Relaxed structures from a DFT study of these cases:
- tricarbonyl(trimethylenemethane)ruthenium adsorbed on a full inhibitor layer of pivalic acid (bound by tBuCOOH → C5H9O2* + ½ H2; 3.8 per nm²) on bare Ru(0001)
- the reaction Ru(tmm)(CO)3 → C7H5O3Ru* + H* (by C-H scission; Ru(tmm)(CO)3 = tricarbonyl(trimethylenemethane)ruthenium) at a full inhibitor layer of pivalic acid (bound by tBuCOOH → C5H9O2* + ½ H2; 3.8 per nm²) on bare Ru(0001)
- the reaction [C5H9O2]* + Ru(tmm)(CO)3 → [C5H9O2]Ru(tmm)(CO)2* + CO (Ru(tmm)(CO)3 = tricarbonyl(trimethylenemethane)ruthenium) at a full inhibitor layer of pivalic acid (bound by tBuCOOH → C5H9O2* + ½ H2; 3.8 per nm²) on bare Ru(0001)
- tricarbonyl(trimethylenemethane)ruthenium adsorbed on a full inhibitor layer of pivalic acid (bound by tBuCOOH → C5H9O2* + ½ H2; 3.8 per nm²), less one molecule per cell, on bare Ru(0001)
- the reaction Ru(tmm)(CO)3 → C7H5O3Ru* + H* (by C-H scission; Ru(tmm)(CO)3 = tricarbonyl(trimethylenemethane)ruthenium) at a full inhibitor layer of pivalic acid (bound by tBuCOOH → C5H9O2* + ½ H2; 3.8 per nm²), less one molecule per cell, on bare Ru(0001)
- the reaction Ru(tmm)(CO)3 → Ru(tmm)(CO)2* + CO* (Ru(tmm)(CO)3 = tricarbonyl(trimethylenemethane)ruthenium) at a full inhibitor layer of pivalic acid (bound by tBuCOOH → C5H9O2* + ½ H2; 3.8 per nm²), less one molecule per cell, on bare Ru(0001)
- the reaction Ru(tmm)(CO)3 → Ru(tmm)(CO)3* (between the inhibitors; Ru(tmm)(CO)3 = tricarbonyl(trimethylenemethane)ruthenium) at a full inhibitor layer of pivalic acid (bound by tBuCOOH → C5H9O2* + ½ H2; 3.8 per nm²), less one molecule per cell, on bare Ru(0001)
- the reaction [C5H9O2]* + Ru(tmm)(CO)3 → [C5H9O2]Ru(tmm)(CO)2* + CO (Ru(tmm)(CO)3 = tricarbonyl(trimethylenemethane)ruthenium) at a full inhibitor layer of pivalic acid (bound by tBuCOOH → C5H9O2* + ½ H2; 3.8 per nm²), less one molecule per cell, on bare Ru(0001)

They can include metastable forms and reference structures, such as a clean host or a free molecule. Learned potentials proposed many of the starting structures, and made any amorphous part.

A slab (C37H60O15Ru101), relaxed in r2SCAN+rVV10 with the first 50 atoms held:
213
Lattice="13.485 0 0 -6.7425 11.6784 0 0 0 30" pbc="T T F"
Ru 0 1.557 6
Ru 2.697 1.557 6
Ru 5.394 1.557 6
Ru 8.091 1.557 6
Ru 10.788 1.557 6
Ru -1.349 3.893 6
Ru 1.348 3.893 6
Ru 4.045 3.893 6
Ru 6.742 3.893 6
Ru 9.439 3.893 6
Ru -2.697 6.229 6
Ru 0 6.229 6
Ru 2.697 6.229 6
Ru 5.394 6.229 6
Ru 8.091 6.229 6
Ru -4.046 8.564 6
Ru -1.349 8.564 6
Ru 1.348 8.564 6
Ru 4.045 8.564 6
Ru 6.742 8.564 6
Ru -5.394 10.9 6
Ru -2.697 10.9 6
Ru 0 10.9 6
Ru 2.697 10.9 6
Ru 5.394 10.9 6
Ru 1.348 0.779 8.126
Ru 4.045 0.779 8.126
Ru 6.742 0.779 8.126
Ru 9.439 0.779 8.126
Ru 12.136 0.779 8.126
Ru 0 3.114 8.126
Ru 2.697 3.114 8.126
Ru 5.394 3.114 8.126
Ru 8.091 3.114 8.126
Ru 10.788 3.114 8.126
Ru -1.349 5.45 8.126
Ru 1.348 5.45 8.126
Ru 4.045 5.45 8.126
Ru 6.742 5.45 8.126
Ru 9.439 5.45 8.126
Ru -2.697 7.786 8.126
Ru 0 7.786 8.126
Ru 2.697 7.786 8.126
Ru 5.394 7.786 8.126
Ru 8.091 7.786 8.126
Ru -4.046 10.121 8.126
Ru -1.349 10.121 8.126
Ru 1.348 10.121 8.126
Ru 4.045 10.121 8.126
Ru 6.742 10.121 8.126
Ru 8.09 1.55 10.249
Ru 4.04 3.893 10.25
Ru 6.742 3.898 10.241
Ru -2.699 6.231 10.244
Ru 5.389 6.225 10.237
Ru 2.692 10.899 10.248
Ru -0.008 1.558 10.253
Ru 2.696 1.562 10.254
Ru 5.399 1.561 10.259
Ru 10.787 1.557 10.263
Ru -1.352 3.888 10.265
Ru 1.351 3.89 10.251
Ru 9.448 3.889 10.261
Ru -0.001 6.224 10.259
Ru 2.693 6.232 10.257
Ru 8.086 6.236 10.259
Ru -4.044 8.567 10.277
Ru -1.35 8.565 10.259
Ru 1.35 8.572 10.269
Ru 4.035 8.564 10.251
Ru 6.745 8.562 10.264
Ru -5.394 10.895 10.254
Ru -2.701 10.895 10.261
Ru 0.003 10.901 10.281
Ru 5.399 10.895 10.258
Ru 1.345 0.789 12.311
Ru 4.038 0.808 12.267
Ru 6.715 0.813 12.342
Ru 9.413 0.768 12.27
Ru 12.116 0.764 12.311
Ru 2.687 3.104 12.282
Ru 5.42 3.145 12.293
Ru 8.103 3.133 12.269
Ru 0.038 3.15 12.287
Ru -1.334 5.43 12.293
Ru 1.311 5.436 12.291
Ru 4.009 5.449 12.31
Ru 9.433 5.403 12.265
Ru 6.759 5.46 12.276
Ru 0.006 7.725 12.277
Ru -2.689 7.751 12.317
Ru 2.72 7.772 12.334
Ru 5.418 7.807 12.274
Ru -1.341 10.101 12.319
Ru 4.065 10.107 12.279
Ru 6.708 10.086 12.282
Ru -4.061 10.153 12.341
Ru 10.797 3.101 12.354
Ru 8.107 7.761 12.353
Ru 1.332 10.128 12.359
O 1.354 0.606 14.368
O 11.766 0.738 14.381
O 6.231 0.994 14.41
O 5.76 3.183 14.35
O 3.766 5.551 14.392
O -2.834 7.401 14.379
O 8.413 7.43 14.434
O 3.19 7.715 14.39
O -1.185 9.881 14.388
O 1.053 9.999 14.44
O -4.213 10.375 14.445
O 10.827 2.77 14.452
C 5.806 2.058 14.938
C -3.943 7.118 14.921
C 11.072 1.631 14.951
H 9.183 4.419 15.033
C 3.641 6.677 14.958
C -0.073 9.754 14.973
C -4.947 11.261 14.97
H 8.631 0.606 15.099
H -0.289 7.189 15.262
H 6.146 10.331 15.396
H 3.191 1.759 15.474
H 7.707 5.292 15.474
H 8.558 2.314 15.576
H 3.682 3.441 15.644
H 6.204 7.084 15.65
H 1.393 7.649 15.575
H -2.108 5.135 15.71
H 7.355 9.061 15.673
C 8.697 5.008 15.818
H 5.71 5.397 15.759
C 8.867 1.32 15.896
H 3.691 10.817 15.927
C 0.391 7.641 15.992
C 3.729 2.46 16.116
C 6.902 9.958 16.094
C 9.552 6.231 16.173
H 4.553 8.895 16.2
H -2.098 11.605 16.197
H -0.098 1.054 16.268
C 10.358 1.271 16.252
C 5.182 2.009 16.326
C 5.643 6.364 16.252
H -2.171 8.684 16.323
C -0.051 9.075 16.349
C 4.18 6.784 16.381
C -5.506 11.02 16.366
C -2.522 5.761 16.504
O 0.42 4.015 16.649
H 8.595 4.371 16.7
H -1.853 6.595 16.669
H 1.868 9.979 16.742
C 3.943 11.539 16.704
C 5.212 0.592 16.847
H 8.285 1.025 16.772
H 6.235 0.226 16.882
C 0.629 0.612 16.944
H 5.985 3.949 16.923
H 0.374 7.023 16.893
C 4.102 8.202 16.903
H -3.925 9.644 16.865
H 10.508 3.285 17.027
H 3.425 4.824 16.982
C -1.41 9.019 17.023
H 6.41 9.699 17.033
H 4.992 11.428 16.952
H 1.404 1.356 17.129
H 3.217 2.497 17.082
H 8.03 7.471 17.136
H 3.074 8.502 17.069
H 6.105 6.305 17.24
C 5.901 2.938 17.307
C 3.426 5.852 17.329
C 0.969 9.712 17.285
C -4.488 10.444 17.334
C 10.683 2.267 17.358
H -2.557 5.176 17.425
C 8.958 6.958 17.384
H -1.703 9.984 17.422
H 6.902 2.57 17.536
H 2.393 6.178 17.452
H 3.357 11.306 17.596
H 11.725 2.178 17.676
H -3.792 11.208 17.676
C 0.366 4.131 17.784
H -3.824 7.688 17.785
H 0.571 10.61 17.76
H 0.143 0.379 17.895
H 4.797 0.558 17.857
H -1.357 8.322 17.864
H 4.636 8.269 17.855
H 1.223 9.014 18.084
H 10.049 2.068 18.226
H 5.333 2.973 18.242
H 8.751 6.226 18.169
H -5.006 10.04 18.208
H 3.908 5.885 18.31
H 2.979 3.367 19.32
H 1.253 1.625 19.468
Ru 0.313 4.318 19.7
C 0.443 6.218 19.77
C -1.586 4.238 19.894
O 0.556 7.352 19.884
C 2.476 3.897 20.119
O 10.768 4.186 20.064
C 0.779 2.191 20.26
H 3.011 4.738 20.543
H -0.022 1.692 20.791
C 1.545 3.187 20.94
C 0.808 3.997 21.86
H 1.304 4.84 22.324
H 0.008 3.542 22.43

A slab (C37H60O15Ru101), relaxed in r2SCAN+rVV10 with the first 50 atoms held:
213
Lattice="13.485 0 0 -6.7425 11.6784 0 0 0 30" pbc="T T F"
Ru 0 1.557 6
Ru 2.697 1.557 6
Ru 5.394 1.557 6
Ru 8.091 1.557 6
Ru 10.788 1.557 6
Ru -1.349 3.893 6
Ru 1.348 3.893 6
Ru 4.045 3.893 6
Ru 6.742 3.893 6
Ru 9.439 3.893 6
Ru -2.697 6.229 6
Ru 0 6.229 6
Ru 2.697 6.229 6
Ru 5.394 6.229 6
Ru 8.091 6.229 6
Ru -4.046 8.564 6
Ru -1.349 8.564 6
Ru 1.348 8.564 6
Ru 4.045 8.564 6
Ru 6.742 8.564 6
Ru -5.394 10.9 6
Ru -2.697 10.9 6
Ru 0 10.9 6
Ru 2.697 10.9 6
Ru 5.394 10.9 6
Ru 1.348 0.779 8.126
Ru 4.045 0.779 8.126
Ru 6.742 0.779 8.126
Ru 9.439 0.779 8.126
Ru 12.136 0.779 8.126
Ru 0 3.114 8.126
Ru 2.697 3.114 8.126
Ru 5.394 3.114 8.126
Ru 8.091 3.114 8.126
Ru 10.788 3.114 8.126
Ru -1.349 5.45 8.126
Ru 1.348 5.45 8.126
Ru 4.045 5.45 8.126
Ru 6.742 5.45 8.126
Ru 9.439 5.45 8.126
Ru -2.697 7.786 8.126
Ru 0 7.786 8.126
Ru 2.697 7.786 8.126
Ru 5.394 7.786 8.126
Ru 8.091 7.786 8.126
Ru -4.046 10.121 8.126
Ru -1.349 10.121 8.126
Ru 1.348 10.121 8.126
Ru 4.045 10.121 8.126
Ru 6.742 10.121 8.126
Ru 8.092 1.548 10.248
Ru 1.351 3.889 10.248
Ru 6.744 3.898 10.244
Ru -2.693 6.232 10.243
Ru 5.388 6.233 10.25
Ru -0.01 1.561 10.252
Ru 2.697 1.563 10.253
Ru 5.4 1.56 10.255
Ru 10.79 1.559 10.263
Ru -1.349 3.892 10.265
Ru 4.031 3.899 10.251
Ru 9.449 3.891 10.259
Ru 0 6.223 10.256
Ru 2.696 6.231 10.252
Ru 8.089 6.241 10.253
Ru -4.042 8.569 10.274
Ru -1.348 8.568 10.254
Ru 1.349 8.571 10.265
Ru 4.046 8.565 10.254
Ru 6.741 8.566 10.271
Ru -5.396 10.897 10.26
Ru -2.701 10.896 10.259
Ru 0.003 10.9 10.276
Ru 2.699 10.896 10.255
Ru 5.398 10.895 10.257
Ru 1.342 0.792 12.306
Ru 4.039 0.811 12.264
Ru 6.713 0.811 12.337
Ru 9.42 0.762 12.269
Ru 12.112 0.77 12.318
Ru 2.683 3.115 12.287
Ru 5.416 3.137 12.278
Ru 8.107 3.132 12.268
Ru 0.038 3.153 12.288
Ru -1.324 5.435 12.293
Ru 1.328 5.448 12.297
Ru 6.785 5.434 12.266
Ru 9.441 5.406 12.262
Ru 4.024 5.457 12.322
Ru 0.023 7.725 12.274
Ru -2.691 7.757 12.316
Ru 2.667 7.793 12.286
Ru 5.392 7.761 12.345
Ru 8.122 7.771 12.331
Ru -1.337 10.103 12.316
Ru 4.044 10.096 12.285
Ru 6.707 10.108 12.287
Ru -4.059 10.157 12.338
Ru 10.794 3.108 12.351
Ru 1.34 10.124 12.355
O 5.778 3.178 14.322
O 1.353 0.628 14.36
O 11.751 0.778 14.395
O 6.204 0.981 14.404
O 10.778 2.796 14.447
O 4.053 5.623 14.42
O -2.86 7.45 14.378
O 5.441 7.382 14.416
O 8.386 7.457 14.414
O -1.166 9.889 14.385
O 1.071 10.041 14.439
O -4.216 10.396 14.441
C 5.801 2.058 14.92
C -3.971 7.163 14.913
C 11.043 1.666 14.956
C 4.666 6.565 14.998
C -0.053 9.771 14.966
C -4.944 11.288 14.965
H 8.598 0.623 15.133
H 8.87 4.542 15.065
H -0.357 7.197 15.221
H 1.348 7.612 15.366
H 6.151 10.389 15.407
H 3.199 1.733 15.474
H 8.535 2.341 15.579
H 3.648 3.435 15.614
H -2.263 5.032 15.618
H 7.541 5.531 15.689
H 7.334 9.098 15.673
H 3.024 8.428 15.805
C 8.842 1.35 15.914
C 8.537 5.151 15.914
C 0.395 7.626 15.892
H 3.708 10.861 15.949
C 3.723 2.461 16.097
H 4.661 8.95 16.143
C 6.905 10.004 16.102
C 9.528 6.292 16.178
H -0.086 1.091 16.266
C 10.334 1.311 16.262
C 5.19 2.053 16.311
H -2.133 8.676 16.306
C -0.011 9.054 16.317
H -2.008 11.629 16.298
C -2.564 5.719 16.413
H 2.472 5.798 16.401
C -5.493 11.058 16.366
H -1.825 6.508 16.484
C 4.378 6.846 16.474
C 3.871 8.288 16.476
O 0.335 4.029 16.624
H 5.928 4.043 16.676
H 1.905 9.974 16.73
C 3.937 11.588 16.726
H 8.268 1.077 16.803
H 8.483 4.506 16.793
H 0.472 6.987 16.775
H 6.425 7.4 16.806
C 0.641 0.651 16.943
C 5.269 0.671 16.918
H -3.893 9.696 16.853
H 6.303 0.341 16.991
H 10.405 3.325 17.039
C -1.362 8.982 17.007
H 6.412 9.757 17.044
H 4.985 11.497 16.985
H 1.412 1.398 17.134
H 3.217 2.506 17.065
C 3.336 5.899 17.056
C 5.888 3.086 17.19
H 3.75 4.906 17.219
H 8.239 7.704 17.249
C 5.657 6.819 17.306
C 1.017 9.663 17.263
C -4.459 10.492 17.325
C 10.643 2.318 17.363
H 6.906 2.782 17.436
H -2.561 5.18 17.362
C 9.105 7.073 17.428
H -1.64 9.938 17.443
H 6.033 5.811 17.472
H 3.566 8.57 17.485
H 3.344 11.351 17.613
H 11.695 2.281 17.654
H -3.766 11.265 17.653
C 0.294 4.173 17.756
H -3.569 7.704 17.789
H -1.302 8.256 17.822
H 0.602 10.53 17.779
H 0.152 0.413 17.892
H 4.837 0.675 17.922
H 3.001 6.286 18.022
H 1.298 8.935 18.025
H 5.335 3.21 18.125
H 10.041 2.083 18.244
H 8.853 6.362 18.219
H -4.961 10.088 18.208
H 5.461 7.27 18.283
H 2.895 3.37 19.258
H 1.135 1.675 19.468
Ru 0.263 4.39 19.668
C 0.411 6.288 19.727
C -1.635 4.326 19.876
O 0.529 7.42 19.859
C 2.422 3.928 20.057
O 10.72 4.279 20.056
C 0.691 2.266 20.258
H 2.989 4.763 20.452
H -0.116 1.798 20.81
C 1.491 3.255 20.908
C 0.79 4.097 21.825
H 1.313 4.937 22.266
H -0.012 3.672 22.416

A slab (C30H54O12Ru100), relaxed in r2SCAN+rVV10 with the first 50 atoms held:
196
Lattice="13.485 0 0 -6.7425 11.6784 0 0 0 25" pbc="T T F"
Ru 0 1.557 6
Ru 2.697 1.557 6
Ru 5.394 1.557 6
Ru 8.091 1.557 6
Ru 10.788 1.557 6
Ru -1.349 3.893 6
Ru 1.348 3.893 6
Ru 4.045 3.893 6
Ru 6.742 3.893 6
Ru 9.439 3.893 6
Ru -2.697 6.229 6
Ru 0 6.229 6
Ru 2.697 6.229 6
Ru 5.394 6.229 6
Ru 8.091 6.229 6
Ru -4.046 8.564 6
Ru -1.349 8.564 6
Ru 1.348 8.564 6
Ru 4.045 8.564 6
Ru 6.742 8.564 6
Ru -5.394 10.9 6
Ru -2.697 10.9 6
Ru 0 10.9 6
Ru 2.697 10.9 6
Ru 5.394 10.9 6
Ru 1.348 0.779 8.126
Ru 4.045 0.779 8.126
Ru 6.742 0.779 8.126
Ru 9.439 0.779 8.126
Ru 12.136 0.779 8.126
Ru 0 3.114 8.126
Ru 2.697 3.114 8.126
Ru 5.394 3.114 8.126
Ru 8.091 3.114 8.126
Ru 10.788 3.114 8.126
Ru -1.349 5.45 8.126
Ru 1.348 5.45 8.126
Ru 4.045 5.45 8.126
Ru 6.742 5.45 8.126
Ru 9.439 5.45 8.126
Ru -2.697 7.786 8.126
Ru 0 7.786 8.126
Ru 2.697 7.786 8.126
Ru 5.394 7.786 8.126
Ru 8.091 7.786 8.126
Ru -4.046 10.121 8.126
Ru -1.349 10.121 8.126
Ru 1.348 10.121 8.126
Ru 4.045 10.121 8.126
Ru 6.742 10.121 8.126
Ru 8.092 1.548 10.247
Ru 1.351 3.889 10.247
Ru 6.744 3.898 10.245
Ru -2.694 6.232 10.243
Ru 5.389 6.233 10.25
Ru -0.01 1.56 10.252
Ru 2.697 1.563 10.253
Ru 5.4 1.561 10.255
Ru 10.789 1.558 10.263
Ru -1.349 3.892 10.264
Ru 4.031 3.898 10.251
Ru 9.449 3.891 10.259
Ru 0 6.224 10.256
Ru 2.696 6.231 10.251
Ru 8.09 6.241 10.253
Ru -4.042 8.57 10.275
Ru -1.348 8.568 10.255
Ru 1.349 8.571 10.265
Ru 4.046 8.565 10.254
Ru 6.74 8.566 10.27
Ru -5.396 10.897 10.261
Ru -2.7 10.896 10.26
Ru 0.004 10.9 10.277
Ru 2.698 10.896 10.255
Ru 5.398 10.895 10.257
Ru 1.34 0.794 12.306
Ru 4.038 0.811 12.265
Ru 6.714 0.812 12.337
Ru 9.419 0.762 12.27
Ru 12.111 0.77 12.319
Ru 2.682 3.115 12.286
Ru 5.417 3.137 12.28
Ru 8.107 3.133 12.267
Ru 0.037 3.154 12.287
Ru -1.325 5.435 12.293
Ru 1.328 5.448 12.297
Ru 6.785 5.435 12.267
Ru 9.441 5.407 12.262
Ru 4.023 5.456 12.321
Ru 0.022 7.725 12.275
Ru -2.693 7.759 12.316
Ru 2.667 7.793 12.286
Ru 5.391 7.762 12.346
Ru 8.12 7.775 12.33
Ru -1.336 10.103 12.319
Ru 4.044 10.095 12.285
Ru 6.707 10.108 12.287
Ru -4.06 10.161 12.341
Ru 10.794 3.108 12.35
Ru 1.342 10.123 12.359
O 5.786 3.177 14.323
O 1.344 0.639 14.36
O 11.741 0.773 14.396
O 6.22 0.981 14.401
O 10.777 2.795 14.444
O 4.05 5.619 14.417
O 5.442 7.375 14.414
O -2.867 7.453 14.376
O 8.38 7.479 14.411
O -1.16 9.892 14.388
O 1.077 10.034 14.45
O -4.224 10.408 14.445
C 5.818 2.058 14.922
C -3.981 7.175 14.911
C 11.04 1.666 14.957
H 8.845 4.564 15.046
C 4.664 6.56 14.995
C -0.049 9.767 14.972
C -4.95 11.302 14.97
H 8.607 0.612 15.149
H -0.377 7.205 15.191
H 1.332 7.593 15.365
H 6.145 10.422 15.435
H 3.225 1.712 15.494
H 8.531 2.334 15.579
H 3.665 3.417 15.626
H -2.29 5.033 15.627
H 7.519 5.557 15.669
H 7.322 9.125 15.693
H 3.019 8.425 15.79
C 8.846 1.348 15.923
C 8.511 5.17 15.897
C 0.372 7.61 15.879
H 3.727 10.871 15.989
C 3.747 2.445 16.113
H 4.656 8.948 16.13
C 6.901 10.034 16.124
C 9.507 6.303 16.174
H -0.096 1.102 16.3
C 10.339 1.325 16.271
C 5.217 2.047 16.316
H -2.146 8.678 16.29
C -0.021 9.038 16.319
H -1.973 11.623 16.299
C -2.589 5.725 16.419
H 2.465 5.79 16.403
C -5.488 11.083 16.376
H -1.85 6.513 16.485
C 4.371 6.844 16.469
C 3.864 8.287 16.464
H 5.945 4.041 16.683
H 8.276 1.079 16.815
H 8.447 4.519 16.771
H 0.428 6.955 16.751
H 6.412 7.414 16.806
H -3.89 9.714 16.845
H 1.907 9.922 16.78
C 3.946 11.611 16.758
C 5.307 0.663 16.918
H 6.342 0.336 16.981
C 0.661 0.683 16.959
H 10.336 3.345 17.022
C -1.378 8.976 16.997
H 4.992 11.528 17.029
H 1.431 1.437 17.11
H 3.251 2.492 17.085
C 3.334 5.893 17.052
H 6.414 9.79 17.071
C 5.911 3.083 17.196
H 3.754 4.902 17.206
H 8.222 7.731 17.227
C 10.642 2.358 17.349
C 5.648 6.825 17.303
C 1 9.623 17.288
C -4.447 10.512 17.324
H 6.931 2.784 17.44
H -2.587 5.191 17.371
C 9.077 7.09 17.418
H -1.652 9.933 17.432
H 6.031 5.82 17.467
H 3.56 8.573 17.471
H 11.706 2.385 17.594
H -3.748 11.283 17.645
H 3.346 11.384 17.642
H -3.595 7.711 17.788
H -1.332 8.247 17.811
H 0.591 10.491 17.805
H 0.213 0.46 17.931
H 4.882 0.662 17.925
H 3.004 6.275 18.022
H 1.253 8.878 18.047
H 5.356 3.202 18.13
H 8.804 6.383 18.206
H -4.94 10.111 18.213
H 10.088 2.101 18.256
H 5.447 7.272 18.281

A slab (C37H60O15Ru101), relaxed in r2SCAN+rVV10 with the first 50 atoms held:
213
Lattice="13.485 0 0 -6.7425 11.6784 0 0 0 30" pbc="T T F"
Ru 0 1.557 6
Ru 2.697 1.557 6
Ru 5.394 1.557 6
Ru 8.091 1.557 6
Ru 10.788 1.557 6
Ru -1.349 3.893 6
Ru 1.348 3.893 6
Ru 4.045 3.893 6
Ru 6.742 3.893 6
Ru 9.439 3.893 6
Ru -2.697 6.229 6
Ru 0 6.229 6
Ru 2.697 6.229 6
Ru 5.394 6.229 6
Ru 8.091 6.229 6
Ru -4.046 8.564 6
Ru -1.349 8.564 6
Ru 1.348 8.564 6
Ru 4.045 8.564 6
Ru 6.742 8.564 6
Ru -5.394 10.9 6
Ru -2.697 10.9 6
Ru 0 10.9 6
Ru 2.697 10.9 6
Ru 5.394 10.9 6
Ru 1.348 0.779 8.126
Ru 4.045 0.779 8.126
Ru 6.742 0.779 8.126
Ru 9.439 0.779 8.126
Ru 12.136 0.779 8.126
Ru 0 3.114 8.126
Ru 2.697 3.114 8.126
Ru 5.394 3.114 8.126
Ru 8.091 3.114 8.126
Ru 10.788 3.114 8.126
Ru -1.349 5.45 8.126
Ru 1.348 5.45 8.126
Ru 4.045 5.45 8.126
Ru 6.742 5.45 8.126
Ru 9.439 5.45 8.126
Ru -2.697 7.786 8.126
Ru 0 7.786 8.126
Ru 2.697 7.786 8.126
Ru 5.394 7.786 8.126
Ru 8.091 7.786 8.126
Ru -4.046 10.121 8.126
Ru -1.349 10.121 8.126
Ru 1.348 10.121 8.126
Ru 4.045 10.121 8.126
Ru 6.742 10.121 8.126
Ru 10.766 1.553 10.226
Ru -1.335 3.894 10.231
Ru 1.344 3.879 10.165
Ru 9.415 3.901 10.25
Ru -2.7 6.232 10.236
Ru 0 6.23 10.229
Ru -4.037 8.564 10.241
Ru -5.394 10.9 10.244
Ru 0.019 1.58 10.256
Ru 2.69 1.562 10.26
Ru 5.397 1.556 10.261
Ru 8.088 1.559 10.269
Ru 4.041 3.899 10.26
Ru 6.749 3.895 10.266
Ru 2.708 6.216 10.26
Ru 5.395 6.236 10.278
Ru 8.085 6.236 10.25
Ru -1.35 8.579 10.268
Ru 1.358 8.566 10.27
Ru 4.04 8.566 10.31
Ru 6.731 8.57 10.27
Ru -2.673 10.897 10.271
Ru 0.009 10.893 10.293
Ru 2.697 10.883 10.29
Ru 5.383 10.883 10.265
Ru 12.138 0.795 12.234
Ru 1.32 0.717 12.308
Ru 4.05 0.787 12.306
Ru 6.732 0.797 12.319
Ru 9.441 0.76 12.292
Ru 5.391 3.135 12.269
Ru 10.792 3.144 12.256
Ru 1.315 5.417 12.304
Ru 6.766 5.44 12.287
Ru 9.456 5.432 12.263
Ru -1.348 5.467 12.255
Ru -2.71 7.728 12.291
Ru -0.015 7.748 12.256
Ru 2.664 7.76 12.328
Ru 5.408 7.779 12.347
Ru 8.113 7.803 12.297
Ru -4.03 10.136 12.265
Ru 6.757 10.143 12.279
Ru -0.091 3.093 12.367
Ru 2.723 3.133 12.352
Ru 8.065 3.104 12.355
Ru 4.124 5.463 12.375
Ru -1.308 10.1 12.37
Ru 1.337 10.076 12.38
Ru 4.062 10.165 12.387
C -1.398 2.592 13.996
C 2.8 2.308 14.064
H 10.993 2.948 14.121
C 1.729 5.911 14.11
O 9.525 0.739 14.328
H 12.062 1.51 14.267
O -3.043 7.025 14.254
O -4.016 10.341 14.293
O -5.818 11.652 14.324
O 6.632 0.979 14.389
O 5.379 7.689 14.422
O 8.358 7.804 14.388
O 7.818 2.872 14.452
O 4.363 5.713 14.535
O 1.153 9.796 14.542
O -1.074 9.925 14.487
O 4.274 10.778 14.55
O 3.377 1.402 14.618
Ru 1.389 3.887 14.576
O 2.035 6.987 14.565
H -1.046 5.369 14.678
H 7.878 4.99 14.904
C 9.331 7.153 14.86
C -4.909 10.969 14.913
C 10.324 0.044 15.022
C 7.046 2.015 14.982
C -0.623 3.268 15.05
C 4.777 6.775 15.073
C 0.017 9.669 15.09
H 4.674 3.154 15.219
H 6.01 4.272 15.291
H 10.19 4.606 15.312
C -0.512 4.663 15.313
H 7.015 6.407 15.511
H -0.763 7.221 15.45
H 0.35 1.444 15.586
C 0.245 2.485 15.843
C 7.749 5.655 15.761
H 3.284 8.786 15.837
H 9.53 2.428 15.945
C 5.47 3.528 15.854
H -2.083 8.281 15.88
H 7.351 8.961 16.034
H 4.969 0.738 16.1
C 9.083 6.294 16.102
H 6.413 10.426 16.139
C 2.28 3.771 16.231
C 10.133 5.207 16.221
C -1.146 7.882 16.228
H 4.937 9.169 16.204
C 6.375 2.383 16.315
H -0.402 4.983 16.343
H 1.627 7.753 16.311
H -3.685 9.018 16.259
H 11.229 2.425 16.443
H -2.38 5.633 16.429
H -2.86 10.534 16.443
C -4.965 10.734 16.416
H 8.14 0.27 16.524
C 10.304 0.467 16.512
C 4.094 8.581 16.53
C -0.139 8.989 16.506
C 10.251 1.988 16.625
H 7.398 5.068 16.595
H 2.584 6.033 16.583
C 4.493 7.112 16.564
C 7.254 9.9 16.575
H 5.012 4.001 16.719
C -3.719 9.964 16.777
C 5.51 1.269 16.877
H 0.349 2.743 16.889
H 2.264 10.474 16.897
H 12.403 0.414 16.975
H 2.454 1.049 16.988
C 2.263 11.546 17.047
H 8.113 3.469 17.107
H 9.871 4.551 17.052
H -1.296 7.3 17.139
H 6.541 7.578 17.149
C 1.082 8.284 17.068
C 3.432 6.247 17.22
C 1.748 0.291 17.318
O 2.695 3.435 17.253
C 11.47 0.032 17.379
H 6.127 0.57 17.426
H 0.764 0.73 17.412
C 7.297 2.845 17.444
H -1.473 10.49 17.424
C 5.693 7.021 17.511
C 9.038 6.997 17.464
H 8.387 7.861 17.497
H 3.797 8.878 17.536
H 4.807 10.641 17.506
H 4.79 1.699 17.578
H 3.863 5.312 17.555
H 1.75 8.949 17.601
H 7.047 9.711 17.631
H 9.979 2.245 17.65
H 5.988 5.992 17.703
C -0.629 9.866 17.658
H -3.451 7.311 17.774
H 0.726 7.557 17.804
H -3.662 9.789 17.851
H 7.721 1.993 17.97
H 0.177 10.491 18.038
H 8.917 0.079 18.117
H 3.069 6.766 18.11
H 6.698 3.411 18.165
H 8.669 6.269 18.192
H -4.698 11.652 18.32
H 11.335 0.481 18.367
H 5.381 7.46 18.463
H -0.924 9.194 18.47
